Relaxed structures from a DFT study of F on O's site in amorphous In-Ga oxide (In:Ga = 1:5)

They can include metastable forms and reference structures, such as a clean host or a free molecule. Learned potentials proposed many of the starting structures, and made any amorphous part.

A periodic cell (FGa60In12O107, charge +1), relaxed in r2SCAN:
180
Lattice="12.9408 0 0 0 12.9408 0 0 0 12.9408" pbc="T T T"
O 3.272 9.962 0.014
O 9.52 12.367 0.06
Ga 6.112 5.369 0.238
In 12.166 8.241 0.291
O 6.074 8.657 0.264
Ga 10.014 1.232 0.372
O 8.256 1.781 0.444
O 5.768 2.052 0.445
O 2.852 2.262 0.405
Ga 7.906 8.345 0.441
Ga 5.127 10.297 0.476
O 8.521 10.034 0.698
O 7.55 4.315 0.791
In 2.656 0.268 0.873
O 6.438 11.67 0.856
O 1.118 8.493 0.963
O 0.182 3.346 1.11
Ga 5.556 0.315 1.159
O 11.623 0.586 1.204
Ga 9.407 4.303 1.231
O 0.052 6.095 1.205
O 10.477 2.816 1.335
O 11.718 10.776 1.279
O 10.461 8.217 1.385
O 1.336 11.773 1.378
Ga 1.96 3.409 1.531
Ga 1.912 6.769 1.539
O 2.827 5.043 1.633
Ga 7.043 2.6 1.771
O 8.039 7.111 1.794
O 5.546 5.994 1.912
In 2.267 9.975 1.874
Ga 12.099 2.168 2.129
O 10.398 5.5 2.207
In 9.917 10.109 2.229
Ga 12.659 12.307 2.152
O 4.469 10.433 2.272
O 4.155 0.156 2.389
O 6.848 0.844 2.572
O 0.697 1.095 2.69
O 3.106 8.049 2.708
Ga 4.341 4.854 2.753
Ga 12.2 5.818 2.895
Ga 9.703 7.199 2.859
O 5.283 3.24 2.97
O 8.35 3.216 2.981
Ga 6.756 6.87 3.116
O 2.065 3.202 3.378
O 1.211 6.463 3.434
O 9.614 11.835 3.423
Ga 4.455 9.028 3.572
Ga 7.892 12.637 3.554
Ga 4.904 11.891 3.7
O 11.44 7.278 3.787
O 9.163 8.896 3.771
O 1.264 9.704 3.765
O 11.27 2.118 3.899
O 6.132 8.411 3.885
O 6.724 11.32 3.997
O 12.34 11.89 3.959
Ga 9.464 2.212 4.126
O 12.653 4.532 4.199
Ga 1.597 1.562 4.275
Ga 1.668 4.802 4.338
O 8.611 6.252 4.256
Ga 1.85 7.997 4.315
Ga 4.809 2.186 4.446
O 3.511 5.256 4.35
O 6.083 5.775 4.531
In 7.477 4.311 4.575
O 4.14 10.504 4.705
Ga 0.885 11.188 4.83
O 8.53 0.827 4.922
O 1.992 12.741 4.898
O 4.863 0.382 4.957
In 7.555 9.616 5.017
Ga 10.752 11.531 4.955
Ga 12.095 3.114 5.253
O 3.467 8.188 5.316
Ga 11.88 8.213 5.268
O 9.238 3.562 5.351
O 3.197 2.158 5.473
O 6.201 2.881 5.503
In 4.526 6.431 5.685
O 11.759 10.045 5.676
O 0.689 2.27 5.769
O 0.628 7.617 5.849
Ga 9.085 6.85 5.932
O 9.123 10.794 6.06
Ga 3.327 0.258 6.154
O 1.651 4.833 6.251
Ga 3.478 9.971 6.339
O 7.705 7.914 6.447
O 1.629 10.517 6.355
O 10.655 12.858 6.373
O 10.583 7.765 6.52
Ga 8.735 12.573 6.536
O 6.921 12.866 6.695
Ga 6.759 1.76 6.8
O 11.306 3.163 6.917
Ga 2.062 3.008 6.998
O 6.349 9.977 6.989
Ga 0.858 6.242 7.084
O 4.003 11.698 7.103
Ga 9.513 3.601 7.152
O 9.2 5.47 7.215
In 10.621 9.658 7.524
Ga 5.778 11.648 7.511
O 4.279 6.455 7.683
O 2.589 1.091 7.815
O 8.09 2.667 7.799
F 12.133 5.76 7.832
O 3.692 3.474 7.909
O 3.01 9.058 7.942
Ga 7.323 8.78 8.028
Ga 1.35 9.889 8.029
Ga 10.847 12.868 8.232
O 5.777 1.815 8.353
O 8.97 12.827 8.486
Ga 12.107 3.069 8.632
O 0.97 3.372 8.581
O 12.711 9.102 8.564
Ga 4.419 4.902 8.72
Ga 10.125 5.845 8.721
O 1.471 6.79 8.734
O 8.971 9.247 8.82
O 11.2 11.202 8.815
O 11.745 1.26 9.042
Ga 4.066 1.893 9.029
Ga 3.245 7.47 8.977
O 6.248 4.723 9.089
O 10.532 4.001 9.203
O 1.338 11.341 9.219
O 6.2 11.747 9.264
Ga 2.095 0.043 9.371
Ga 6.905 2.978 9.359
O 6.528 7.824 9.404
O 10.744 7.275 9.648
O 3.881 0.137 9.829
Ga 7.892 12.142 9.798
In 12.819 7.436 9.923
Ga 7.019 6.115 10.05
O 8.786 5.706 10.095
O 3.746 5.894 10.09
In 12.616 10.616 10.284
Ga 1.461 3.092 10.447
O 3.31 2.828 10.5
O 3.532 8.483 10.522
O 1.163 1.131 10.561
Ga 9.418 9.308 10.65
O 8.226 2.836 10.658
O 5.76 2.385 10.848
Ga 12.23 1.156 10.903
O 12.487 3.173 10.855
Ga 9.969 3.33 10.909
Ga 5.142 12.25 10.911
O 8.427 10.813 10.964
In 5.498 8.485 11.167
O 0.694 8.906 11.241
O 7.1 0.008 11.362
Ga 10.011 6.451 11.386
O 5.489 10.557 11.534
O 12.19 12.293 11.487
O 10.537 1.678 11.566
O 1.572 4.579 11.645
O 11.024 9.786 11.556
O 6.373 6.469 11.728
Ga 3.195 5.448 11.796
O 11.917 6.654 11.762
O 8.895 7.898 11.794
Ga 7.19 1.824 11.902
Ga 2.384 8.651 12.031
Ga 4.346 2.618 12.128
O 10.2 4.699 12.243
O 4.341 0.038 12.535
O 4.597 4.46 12.535
In 12.553 4.696 12.539
Ga 11.036 11.425 12.627
O 2.769 6.957 12.738
Ga 7.889 11.527 12.656

A periodic cell (FGa60In12O107, charge +1), relaxed in HSE06:
180
Lattice="12.9408 0 0 0 12.9408 0 0 0 12.9408" pbc="T T T"
O 3.259 9.959 0.017
O 9.538 12.367 0.019
Ga 6.129 5.369 0.248
O 6.093 8.674 0.22
Ga 10.026 1.232 0.352
O 8.263 1.76 0.422
O 2.856 2.25 0.433
In 12.192 8.13 0.354
Ga 7.916 8.352 0.43
O 5.775 2.051 0.461
Ga 5.122 10.293 0.457
O 8.544 10.036 0.693
O 7.576 4.308 0.772
O 6.442 11.656 0.82
In 2.696 0.251 0.865
O 1.125 8.491 0.973
O 0.179 3.372 1.14
Ga 5.582 0.304 1.155
O 11.616 0.607 1.212
Ga 9.43 4.332 1.183
O 0.051 6.1 1.21
O 10.461 2.826 1.318
O 11.712 10.816 1.296
O 10.484 8.23 1.397
O 1.359 11.805 1.425
Ga 1.959 3.398 1.552
O 2.828 5.035 1.649
Ga 1.934 6.771 1.55
Ga 7.09 2.573 1.744
O 8.04 7.128 1.786
O 5.589 5.963 1.943
In 2.264 9.979 1.869
Ga 12.075 2.188 2.134
O 10.401 5.512 2.193
In 9.93 10.113 2.224
Ga 12.656 12.333 2.165
O 4.472 10.419 2.257
O 4.183 0.13 2.376
O 6.884 0.819 2.546
O 0.646 1.119 2.733
O 3.108 8.05 2.708
Ga 4.344 4.851 2.76
Ga 12.199 5.814 2.902
Ga 9.701 7.206 2.854
O 5.278 3.248 3.021
O 8.319 3.204 2.995
Ga 6.795 6.868 3.15
O 2.068 3.199 3.395
O 1.217 6.464 3.432
O 9.611 11.816 3.43
Ga 4.465 9.027 3.556
Ga 7.9 12.624 3.56
Ga 4.905 11.885 3.704
O 11.434 7.269 3.789
O 9.16 8.905 3.753
O 1.284 9.712 3.76
O 11.233 2.164 3.899
O 6.14 8.415 3.881
O 6.721 11.322 4.01
O 12.338 11.878 3.968
Ga 9.434 2.224 4.143
O 12.659 4.54 4.204
O 8.587 6.262 4.235
Ga 1.571 1.569 4.296
Ga 1.675 4.806 4.341
O 3.514 5.27 4.35
Ga 1.851 8.002 4.309
Ga 4.783 2.19 4.477
In 7.397 4.273 4.553
O 6.092 5.8 4.584
O 4.135 10.494 4.692
Ga 0.891 11.191 4.821
O 8.533 0.814 4.92
O 1.974 12.752 4.912
O 4.831 0.381 4.951
In 7.565 9.615 5.011
Ga 10.748 11.525 4.961
Ga 12.086 3.125 5.248
O 3.462 8.186 5.314
Ga 11.869 8.201 5.271
O 9.158 3.571 5.352
O 3.177 2.157 5.495
O 6.17 2.867 5.541
In 4.509 6.436 5.691
O 11.738 10.03 5.673
O 0.672 2.287 5.783
O 0.621 7.613 5.834
Ga 9.07 6.839 5.92
O 9.114 10.795 6.057
Ga 3.313 0.253 6.161
O 1.661 4.838 6.251
Ga 3.46 9.965 6.325
O 1.618 10.512 6.349
O 7.715 7.924 6.442
O 10.643 12.85 6.373
O 10.566 7.763 6.51
Ga 8.725 12.566 6.535
O 6.913 12.879 6.71
Ga 6.745 1.765 6.841
O 11.263 3.151 6.896
Ga 2.06 3.015 7.004
O 6.385 9.985 7.002
Ga 9.478 3.606 7.135
Ga 0.852 6.243 7.073
O 4.006 11.685 7.085
O 9.202 5.471 7.212
In 10.627 9.653 7.518
Ga 5.776 11.639 7.506
O 4.272 6.453 7.683
O 2.594 1.083 7.821
O 8.08 2.673 7.82
F 12.128 5.729 7.758
O 3.674 3.478 7.938
O 2.999 9.055 7.935
Ga 7.351 8.781 8.028
Ga 1.347 9.894 8.027
Ga 10.84 12.861 8.226
O 5.768 1.839 8.388
O 8.966 12.806 8.485
Ga 12.093 3.048 8.592
O 0.95 3.36 8.581
O 12.714 9.106 8.566
Ga 4.422 4.908 8.722
Ga 10.143 5.823 8.709
O 1.454 6.793 8.724
O 9.002 9.23 8.826
O 11.218 11.2 8.79
O 11.73 1.257 9.036
Ga 4.053 1.896 9.046
Ga 3.23 7.465 8.97
O 6.247 4.741 9.1
O 10.556 3.995 9.206
O 1.335 11.341 9.214
O 6.187 11.765 9.257
Ga 2.094 0.038 9.368
Ga 6.899 3.002 9.378
O 6.557 7.831 9.409
O 10.79 7.223 9.643
O 3.872 0.141 9.838
Ga 7.876 12.146 9.795
In 12.838 7.458 9.934
O 8.801 5.714 10.083
O 3.723 5.883 10.084
Ga 7.037 6.123 10.059
In 12.615 10.623 10.277
Ga 1.455 3.087 10.446
O 1.157 1.13 10.537
O 3.304 2.815 10.525
O 3.546 8.457 10.52
O 8.231 2.845 10.659
Ga 9.418 9.329 10.658
Ga 12.233 1.158 10.894
O 5.765 2.421 10.876
O 12.502 3.161 10.893
Ga 9.977 3.332 10.902
Ga 5.137 12.25 10.905
O 8.378 10.799 10.954
In 5.509 8.494 11.142
O 0.716 8.915 11.224
O 7.096 0.016 11.349
Ga 10.036 6.458 11.361
O 11.021 9.819 11.521
O 5.438 10.551 11.51
O 12.207 12.298 11.484
O 10.541 1.684 11.553
O 1.58 4.574 11.647
O 6.38 6.463 11.731
Ga 3.196 5.45 11.796
O 11.941 6.649 11.767
O 8.925 7.902 11.791
Ga 7.193 1.823 11.891
Ga 2.392 8.649 12.021
Ga 4.349 2.635 12.149
O 10.215 4.71 12.225
O 4.356 0.037 12.536
In 12.578 4.684 12.533
O 4.597 4.475 12.553
Ga 11.059 11.42 12.623
O 2.757 6.954 12.738
Ga 7.909 11.526 12.651

A periodic cell (FGa60In12O107, charge -1), relaxed in r2SCAN:
180
Lattice="12.9408 0 0 0 12.9408 0 0 0 12.9408" pbc="T T T"
O 9.563 12.338 0.137
Ga 6.128 5.353 0.16
In 12.112 8.2 0.254
O 6.003 8.603 0.284
Ga 10 1.211 0.402
O 8.268 1.844 0.407
O 5.766 2.013 0.409
O 2.859 2.22 0.371
Ga 5.067 10.292 0.422
Ga 7.82 8.363 0.576
O 8.527 10.018 0.731
In 2.733 0.21 0.823
O 7.52 4.334 0.839
O 1.069 8.477 0.914
O 6.454 11.58 0.872
Ga 5.619 0.256 1.127
O 0.145 3.317 1.088
O 11.677 0.555 1.182
O 0.01 6.086 1.171
O 10.442 2.74 1.433
Ga 9.373 4.231 1.353
Ga 1.924 3.356 1.476
O 2.764 5.006 1.544
Ga 1.884 6.777 1.505
O 10.511 8.199 1.517
O 11.802 10.845 1.519
O 1.36 11.85 1.482
Ga 7.017 2.602 1.763
O 5.452 6.006 1.791
In 2.198 9.974 1.809
O 8 7.093 1.899
Ga 12.073 2.172 2.17
O 10.379 5.49 2.243
In 9.951 10.116 2.244
O 4.376 10.461 2.207
Ga 12.69 12.362 2.327
O 4.21 0.197 2.372
O 6.913 0.836 2.522
Ga 4.303 4.797 2.604
O 3.06 8.065 2.663
O 0.615 1.142 2.805
O 5.288 3.231 2.901
Ga 12.194 5.852 2.913
O 8.341 3.256 3.002
Ga 6.559 6.908 3.014
Ga 9.689 7.192 2.976
O 2.138 3.177 3.325
O 1.204 6.471 3.394
O 9.663 11.893 3.384
Ga 4.375 9.09 3.545
Ga 7.933 12.632 3.553
O 1.262 9.749 3.741
Ga 4.892 11.934 3.686
O 6.083 8.5 3.751
O 9.163 8.909 3.768
O 11.432 7.248 3.901
O 6.698 11.351 3.948
O 11.245 2.16 3.953
O 12.709 4.493 4.135
O 12.374 11.909 4.122
Ga 9.447 2.257 4.195
O 3.544 5.265 4.2
Ga 1.606 1.621 4.316
Ga 1.706 4.794 4.271
Ga 1.822 8.041 4.294
Ga 4.822 2.235 4.426
O 8.746 6.227 4.424
O 6.094 5.854 4.491
In 7.532 4.423 4.601
O 4.076 10.572 4.667
O 4.874 0.438 4.944
O 8.49 0.868 4.936
In 7.542 9.617 4.911
Ga 0.983 11.217 4.867
O 2.021 12.816 4.917
Ga 10.729 11.477 5.011
Ga 12.086 3.172 5.292
O 3.495 8.194 5.256
O 9.222 3.596 5.432
Ga 11.836 8.225 5.385
O 3.231 2.223 5.494
O 6.221 2.943 5.467
In 4.442 6.376 5.647
O 0.727 2.387 5.79
O 0.652 7.673 5.805
O 11.644 10.021 5.824
O 8.994 10.898 5.844
Ga 9.078 6.837 6.111
Ga 3.349 0.324 6.172
O 1.894 4.904 6.172
O 1.744 10.521 6.346
O 7.64 7.963 6.4
Ga 3.687 9.962 6.392
O 10.659 12.821 6.401
Ga 8.728 12.596 6.527
Ga 6.765 1.766 6.743
O 10.561 7.769 6.669
O 6.891 12.858 6.677
O 11.248 2.966 6.916
O 5.842 9.896 6.888
Ga 2.118 3.09 7.006
F 12.213 5.428 6.996
Ga 0.908 6.233 6.972
O 3.973 11.789 7.131
Ga 9.527 3.636 7.257
O 9.267 5.498 7.418
Ga 5.738 11.686 7.516
O 4.346 6.47 7.663
O 8.082 2.644 7.784
In 10.535 9.578 7.797
O 2.618 1.13 7.852
O 3.73 3.511 7.942
Ga 7.047 8.851 7.894
O 3.058 9.046 7.94
Ga 1.414 9.914 8.013
O 5.767 1.824 8.293
Ga 10.835 12.834 8.253
O 8.441 9.947 8.373
O 12.775 9.165 8.508
O 8.96 12.813 8.457
Ga 12.115 2.965 8.584
O 0.96 3.391 8.57
O 1.419 6.768 8.637
Ga 4.509 4.932 8.714
Ga 10.505 5.867 8.803
Ga 3.17 7.432 8.943
Ga 4.091 1.893 9.042
O 11.124 11.215 8.993
O 11.811 1.177 9.067
O 6.34 4.723 9.089
O 10.519 3.845 9.182
O 6.277 11.647 9.241
Ga 6.931 2.925 9.329
O 1.362 11.33 9.264
Ga 2.163 0.012 9.396
O 6.576 7.817 9.365
Ga 8.1 11.474 9.421
In 12.49 7.376 9.701
O 10.476 8.473 9.67
O 3.963 0.12 9.842
Ga 7.178 6.138 9.963
O 3.722 5.864 10.063
O 8.992 5.871 10.093
In 12.612 10.522 10.33
Ga 1.46 3.085 10.433
O 3.318 2.828 10.503
O 3.532 8.423 10.495
O 1.22 1.135 10.556
O 8.223 2.834 10.664
O 5.766 2.33 10.805
Ga 12.288 1.106 10.926
O 12.49 3.131 10.89
Ga 9.997 3.218 10.904
Ga 5.293 12.22 10.882
O 8.52 10.669 11.024
In 5.502 8.418 11.142
O 0.63 8.714 11.13
Ga 9.668 9.255 11.084
O 5.49 10.48 11.498
O 12.332 12.271 11.548
O 7.068 12.856 11.458
O 10.571 1.597 11.593
O 6.452 6.424 11.645
O 1.56 4.555 11.652
Ga 9.84 6.285 11.679
O 11.67 6.643 11.734
Ga 3.174 5.436 11.774
Ga 7.201 1.726 11.86
Ga 2.322 8.604 11.948
O 11.202 9.868 11.983
Ga 4.368 2.61 12.102
O 8.895 7.821 12.053
O 10.136 4.537 12.336
O 4.601 4.451 12.499
In 12.53 4.693 12.507
O 4.384 12.842 12.545
Ga 7.921 11.528 12.634
O 2.765 6.946 12.72
O 3.187 9.949 12.874
Ga 11.247 11.596 12.865

A periodic cell (FGa60In12O107, charge -1), relaxed in HSE06:
180
Lattice="12.9408 0 0 0 12.9408 0 0 0 12.9408" pbc="T T T"
O 9.571 12.344 0.123
Ga 6.125 5.352 0.159
In 12.112 8.189 0.254
O 6.016 8.613 0.257
Ga 10.002 1.215 0.393
O 8.272 1.854 0.398
O 5.76 1.994 0.419
O 2.868 2.204 0.394
Ga 5.058 10.296 0.405
Ga 7.825 8.368 0.567
O 8.557 10.012 0.713
O 7.516 4.332 0.838
In 2.766 0.201 0.854
O 1.051 8.465 0.926
O 6.47 11.553 0.86
Ga 5.642 0.23 1.127
O 0.151 3.308 1.091
O 11.672 0.556 1.191
O 0.006 6.066 1.18
Ga 9.371 4.231 1.34
O 10.436 2.742 1.428
Ga 1.926 3.348 1.486
Ga 1.873 6.769 1.506
O 10.531 8.193 1.527
O 11.8 10.859 1.518
O 1.379 11.861 1.505
O 2.761 4.999 1.565
Ga 7.024 2.587 1.758
O 5.453 5.996 1.793
In 2.19 9.965 1.789
O 7.992 7.108 1.899
Ga 12.065 2.172 2.169
O 10.366 5.489 2.242
In 9.964 10.103 2.233
O 4.36 10.454 2.186
Ga 12.692 12.364 2.335
O 4.242 0.184 2.379
O 6.947 0.814 2.497
Ga 4.301 4.798 2.618
O 3.056 8.066 2.66
O 0.589 1.144 2.832
O 5.278 3.23 2.922
Ga 12.184 5.85 2.915
O 8.325 3.256 3.006
Ga 6.548 6.919 3.004
Ga 9.683 7.187 2.977
O 2.127 3.174 3.336
O 1.206 6.473 3.396
O 9.668 11.862 3.376
Ga 4.366 9.104 3.529
Ga 7.949 12.615 3.547
O 9.155 8.906 3.748
O 1.29 9.759 3.736
Ga 4.901 11.946 3.706
O 6.068 8.502 3.75
O 11.227 2.191 3.949
O 11.422 7.239 3.908
O 6.697 11.354 3.947
O 12.708 4.502 4.138
O 12.38 11.883 4.126
Ga 9.432 2.266 4.199
O 3.547 5.264 4.216
Ga 1.591 1.625 4.329
Ga 1.705 4.799 4.27
Ga 1.823 8.046 4.284
O 8.745 6.22 4.432
Ga 4.814 2.252 4.453
O 6.097 5.864 4.484
In 7.518 4.425 4.59
O 4.083 10.575 4.663
O 8.507 0.853 4.915
In 7.549 9.614 4.886
Ga 1.004 11.223 4.857
O 2.021 12.827 4.925
O 4.861 0.453 4.952
Ga 10.722 11.467 5.011
O 3.493 8.201 5.248
Ga 12.084 3.178 5.286
O 9.178 3.586 5.443
Ga 11.824 8.214 5.391
O 3.22 2.23 5.511
O 6.217 2.952 5.485
In 4.454 6.404 5.628
O 0.716 2.389 5.798
O 0.645 7.676 5.792
O 11.604 10.003 5.831
O 8.96 10.916 5.815
Ga 9.07 6.84 6.112
Ga 3.344 0.331 6.18
O 1.872 4.901 6.17
O 1.745 10.529 6.347
O 7.638 7.975 6.386
Ga 3.691 9.972 6.391
O 10.653 12.808 6.394
Ga 8.719 12.601 6.513
O 10.553 7.764 6.678
O 6.888 12.891 6.691
Ga 6.755 1.794 6.776
O 11.237 2.99 6.907
O 5.841 9.905 6.905
Ga 2.111 3.102 7.006
F 12.213 5.449 7.014
Ga 0.906 6.244 6.964
O 3.984 11.794 7.123
Ga 9.515 3.647 7.256
O 9.273 5.504 7.421
Ga 5.746 11.694 7.517
O 4.34 6.462 7.64
O 8.077 2.66 7.805
In 10.558 9.562 7.816
O 2.629 1.118 7.866
Ga 7.054 8.857 7.884
O 3.06 9.05 7.934
O 3.71 3.513 7.96
Ga 1.42 9.92 8.012
Ga 10.836 12.823 8.24
O 5.759 1.859 8.32
O 8.46 9.933 8.364
O 8.968 12.791 8.442
O 12.786 9.167 8.51
Ga 12.105 2.958 8.572
O 0.949 3.374 8.57
O 1.418 6.782 8.624
Ga 4.511 4.936 8.699
Ga 10.513 5.87 8.801
Ga 3.17 7.428 8.927
O 11.148 11.211 8.979
O 11.788 1.18 9.059
Ga 4.078 1.895 9.052
O 6.338 4.74 9.094
O 10.53 3.854 9.187
O 6.294 11.658 9.237
O 1.371 11.324 9.27
Ga 2.172 0.004 9.405
Ga 6.928 2.949 9.351
O 6.586 7.826 9.361
Ga 8.112 11.455 9.404
In 12.495 7.384 9.699
O 10.497 8.491 9.692
O 3.969 0.123 9.862
O 3.706 5.85 10.043
Ga 7.183 6.15 9.966
O 8.995 5.885 10.09
In 12.619 10.523 10.33
Ga 1.453 3.072 10.43
O 1.208 1.128 10.536
O 3.31 2.808 10.522
O 3.547 8.393 10.49
O 8.231 2.829 10.665
O 5.774 2.362 10.832
Ga 12.282 1.105 10.913
O 12.493 3.123 10.903
Ga 10.001 3.22 10.903
Ga 5.298 12.212 10.887
O 8.531 10.673 11.015
In 5.509 8.422 11.129
O 0.639 8.718 11.117
Ga 9.682 9.262 11.104
O 5.473 10.469 11.478
O 12.327 12.271 11.538
O 7.054 12.859 11.476
O 10.575 1.604 11.592
O 1.559 4.543 11.646
O 6.449 6.423 11.643
Ga 9.86 6.288 11.667
O 11.688 6.636 11.742
Ga 3.164 5.433 11.755
Ga 7.201 1.726 11.86
Ga 2.326 8.588 11.929
O 11.219 9.87 11.992
Ga 4.369 2.626 12.118
O 8.914 7.818 12.058
O 10.14 4.543 12.328
O 4.591 4.464 12.5
In 12.546 4.682 12.51
Ga 7.935 11.528 12.628
O 4.387 12.777 12.577
O 2.731 6.929 12.709
O 3.176 9.923 12.865
Ga 11.255 11.603 12.865
